Relaxed structures: C2/m NbAs2(20-1) on Fm-3m Co(100)

2 cells of NbAs2(20-1) on 8 of Co(100), with [010] along [001]; the film is strained by +2.9% and +2.1% in the plane and −1.0% along its normal. The learned potential PET-MAD placed the film on the substrate, for up to three pairs of terminations. DFT then relaxed up to 6 Å on each side of the interface, with the rest of the substrate held and the rest of the film rigid, and the same atoms of each slab alone.

The interface (24 As, 56 Co and 12 Nb atoms), relaxed in r2SCAN+rVV10:
92
Lattice="2.4765 2.4765 0 -9.9059 9.9059 0 0 0 38.4" pbc="T T F"
Co 0 0 7.215
Co -2.477 2.477 7.215
Co 0 2.477 7.215
Co -4.953 4.953 7.215
Co -2.477 4.953 7.215
Co -7.429 7.429 7.215
Co -4.953 7.429 7.215
Co -7.429 9.906 7.215
Co -1.238 1.238 8.966
Co 1.238 1.238 8.966
Co -3.715 3.715 8.966
Co -1.238 3.715 8.966
Co -6.191 6.191 8.966
Co -3.715 6.191 8.966
Co -8.668 8.668 8.966
Co -6.191 8.668 8.966
Co 0 0 10.717
Co -2.477 2.477 10.717
Co 0 2.477 10.717
Co -4.953 4.953 10.717
Co -2.477 4.953 10.717
Co -7.429 7.429 10.717
Co -4.953 7.429 10.717
Co -7.429 9.906 10.717
Co -1.238 1.238 12.468
Co 1.238 1.238 12.468
Co -3.715 3.715 12.468
Co -1.238 3.715 12.468
Co -6.191 6.191 12.468
Co -3.715 6.191 12.468
Co -8.668 8.668 12.468
Co -6.191 8.668 12.468
Co -2.478 2.484 14.213
Co -0.013 2.467 14.203
Co -4.933 4.967 14.205
Co -2.458 4.965 14.207
Co -4.944 7.442 14.204
Co -7.441 9.887 14.207
Co -4.96 9.906 14.213
Co -7.444 12.362 14.204
Co 1.212 3.682 15.93
Co -6.159 6.218 15.931
Co -3.662 6.23 15.941
Co -8.706 11.091 15.939
Co -1.236 3.74 15.98
Co -3.679 3.771 15.972
Co -6.216 8.665 15.98
Co -6.247 11.109 15.971
Co -0.036 2.395 17.574
Co -4.873 7.466 17.576
Co 2.39 2.432 17.697
Co -2.445 2.49 17.687
Co -4.909 5.039 17.698
Co -2.422 5.082 17.676
Co -7.559 9.852 17.673
Co -4.968 9.876 17.686
As 0.726 3.347 19.498
As -3.162 3.93 19.542
As -5.83 6.697 19.496
As -6.412 10.584 19.544
Nb -3.187 6.589 20.252
Nb -9.072 10.61 20.253
Nb -1.336 2.635 21.347
Nb -5.118 8.759 21.347
As -1.567 5.203 21.922
As -7.686 8.989 21.922
As 1.362 2.513 22.159
As -4.996 6.06 22.159
As -1.137 2.383 24.046
As -4.865 8.56 24.046
As -2.057 5.763 24.277
As -8.248 9.477 24.277
Nb 1.492 2.215 24.857
Nb -4.699 5.93 24.857
Nb -0.544 4.256 25.933
Nb -6.735 7.97 25.933
As -3.188 4.42 26.515
As -6.902 10.611 26.515
As -0.361 1.598 26.749
As -4.076 7.789 26.749
As -0.371 4.078 28.617
As -6.563 7.793 28.617
As -3.724 4.957 28.89
As -7.439 11.148 28.89
Nb -0.183 1.414 29.45
Nb -3.898 7.605 29.45
Nb -2.214 3.441 30.485
Nb -5.929 9.632 30.485
As -2.334 6.041 31.035
As -8.525 9.755 31.035
As 0.355 3.349 31.285
As -5.836 7.063 31.285

The strained slab of C2/m NbAs2(20-1) alone (24 As and 12 Nb atoms), relaxed in r2SCAN+rVV10:
36
Lattice="2.4765 2.4765 0 -9.9059 9.9059 0 0 0 25.6" pbc="T T F"
As 0.529 3.173 6.848
As -5.663 6.888 6.848
As -2.957 4.184 7.104
As -6.672 10.375 7.104
Nb -3.097 6.798 7.707
Nb -9.288 10.513 7.707
Nb -1.373 2.598 8.722
Nb -5.088 8.789 8.722
As -1.562 5.264 9.24
As -7.753 8.979 9.24
As 1.241 2.461 9.555
As -4.95 6.175 9.555
As -1.186 2.411 11.441
As -4.9 8.602 11.441
As -2.094 5.793 11.676
As -8.285 9.508 11.676
Nb 1.455 2.245 12.256
Nb -4.737 5.96 12.256
Nb -0.581 4.286 13.332
Nb -6.772 8.001 13.332
As -3.225 4.45 13.914
As -6.94 10.642 13.914
As -0.399 1.628 14.149
As -4.113 7.819 14.149
As -0.408 4.108 16.016
As -6.6 7.823 16.016
As -3.761 4.987 16.289
As -7.476 11.178 16.289
Nb -0.22 1.444 16.849
Nb -3.935 7.635 16.849
Nb -2.251 3.471 17.884
Nb -5.966 9.662 17.884
As -2.371 6.071 18.434
As -8.562 9.785 18.434
As 0.318 3.379 18.685
As -5.873 7.093 18.685
